Relaxed structures from a DFT study of the aqueous equilibrium [Au(H2O)4]³⁺ + C2H2N3⁻ ⇌ [Au(C2H3N3)(OH)(H2O)2]²⁺ + H2O; ligand, in any protonation state: 1,2,4-triazole

They can include metastable forms and fragments. Learned potentials proposed many of the starting structures.

A dissolved species (1 Au, 2 C, 8 H, 3 N and 3 O atoms, charge +2, singlet), relaxed in B3LYP-D4 in a continuum of water:
17
pbc="F F F"
Au -0.873 0.83 -0.39
C 1.853 -2.038 0.277
N 2.127 -1.311 1.397
C 1.307 -0.248 1.398
N 0.568 -0.348 0.304
N 0.897 -1.458 -0.405
H 2.362 -2.96 0.003
H 1.262 0.538 2.148
O -0.677 2.037 1.125
O -1.062 -0.446 -2.016
O -2.33 2.056 -1.141
H 2.829 -1.525 2.11
H -1.28 1.7 1.814
H -0.374 -1.148 -1.904
H -0.888 -0.007 -2.872
H -2.567 2.753 -0.495
H -3.156 1.575 -1.352

A dissolved species (1 Au, 2 C, 8 H, 3 N and 3 O atoms, charge +2, singlet), relaxed in B3LYP-D4 in a continuum of water:
17
pbc="F F F"
Au -1.006 -0.454 1.012
C 0.299 0.498 -1.663
N 1.512 0.948 -2.061
C 2.324 0.98 -0.992
N 1.61 0.556 0.029
N 0.356 0.256 -0.373
H -0.573 0.363 -2.301
H 3.368 1.292 -0.966
O 0.393 -0.112 2.336
O -2.274 -1.143 2.32
O -2.475 -0.695 -0.442
H 1.771 1.219 -3.016
H 1.846 0.432 1.029
H 0.489 -0.917 2.877
H -1.918 -0.955 3.206
H -2.356 -1.518 -0.955
H -3.365 -0.749 -0.042

A dissolved species (1 Au, 2 C, 8 H, 3 N and 3 O atoms, charge +2, singlet), relaxed in B3LYP-D4 in a continuum of water:
17
pbc="F F F"
Au 0.844 -0.844 -0.441
C -1.473 2.274 0.56
N -2.463 1.338 0.602
C -1.912 0.156 0.289
N -0.628 0.39 0.068
N -0.339 1.707 0.234
H -1.618 3.333 0.769
H -2.421 -0.803 0.227
O 2.114 0.793 -0.543
O -0.368 -2.368 -0.474
O 2.365 -2.091 -1.006
H 2.113 -3.031 -0.898
H -0.446 -2.673 0.449
H 2.896 0.703 0.037
H -3.448 1.498 0.831
H 1.601 1.576 -0.222
H 3.181 -1.956 -0.482

A dissolved species (1 Au, 2 C, 8 H, 3 N and 3 O atoms, charge +2, singlet), relaxed in B3LYP-D4 in a continuum of water:
17
pbc="F F F"
Au -1.107 -0.598 0.136
C 2.5 1.144 0.356
N 1.982 1.997 -0.574
C 0.725 1.601 -0.825
N 0.509 0.54 -0.063
N 1.607 0.244 0.679
H 3.509 1.215 0.759
H 0.024 2.062 -1.517
O -2.067 0.432 -1.208
O -0.144 -1.611 1.669
O -2.783 -1.746 0.392
H -3.454 -1.544 -0.292
H -0.115 -2.579 1.538
H -1.828 0.041 -2.069
H 2.455 2.796 -1.003
H -2.603 -2.706 0.336
H 0.791 -1.289 1.687

A dissolved species with 12 outer waters (1 Au, 2 C, 32 H, 3 N and 15 O atoms, charge +2, singlet), relaxed in B3LYP-D4 in a continuum of water:
53
pbc="F F F"
Au 0.716 0.514 -0.362
C 4.19 -1.51 0.294
N 3.639 -1.681 1.525
C 2.448 -1.068 1.496
N 2.292 -0.551 0.285
N 3.383 -0.821 -0.478
H 5.166 -1.893 0
H 1.737 -1.006 2.316
O 0.833 1.505 1.32
O 0.616 -0.561 -2.113
O -0.854 1.571 -1.015
H 4.067 -2.196 2.355
H -0.08 1.766 1.59
H 1.474 -0.49 -2.652
H -0.178 -0.299 -2.734
H -1.018 2.484 -0.57
H -1.727 1.046 -0.866
O -1.646 2.3 2.33
H -2.254 1.524 2.332
H -1.604 2.61 3.247
O -3.812 2.902 -1.497
H -4.751 3.139 -1.533
H -3.774 1.975 -1.165
O -0.559 -3.014 -1.267
H -0.476 -3.059 -0.302
H -0.003 -2.253 -1.531
O -1.341 -0.147 -3.666
H -2.021 -0.726 -3.254
H -1.732 0.763 -3.694
O -1.632 3.762 0.027
H -1.761 3.403 0.936
H -2.507 3.68 -0.412
O -3.24 0.06 2.094
H -4.127 0.085 2.489
H -2.826 -0.742 2.452
O 2.957 -0.353 -3.215
H 3.216 -1.105 -3.77
H 3.357 -0.527 -2.329
O 4.778 -2.954 3.594
H 4.87 -2.344 4.368
H 4.273 -3.715 3.921
O -3.089 0.394 -0.631
H -3.188 0.187 0.328
H -3.123 -0.463 -1.125
O -2.883 -1.856 -2.12
H -3.584 -2.483 -2.351
H -2.122 -2.391 -1.777
O -2.45 2.362 -3.865
H -1.763 3.038 -3.969
H -2.946 2.625 -3.054
O 5.07 -1.134 5.614
H 5.731 -1.375 6.282
H 4.257 -0.979 6.121
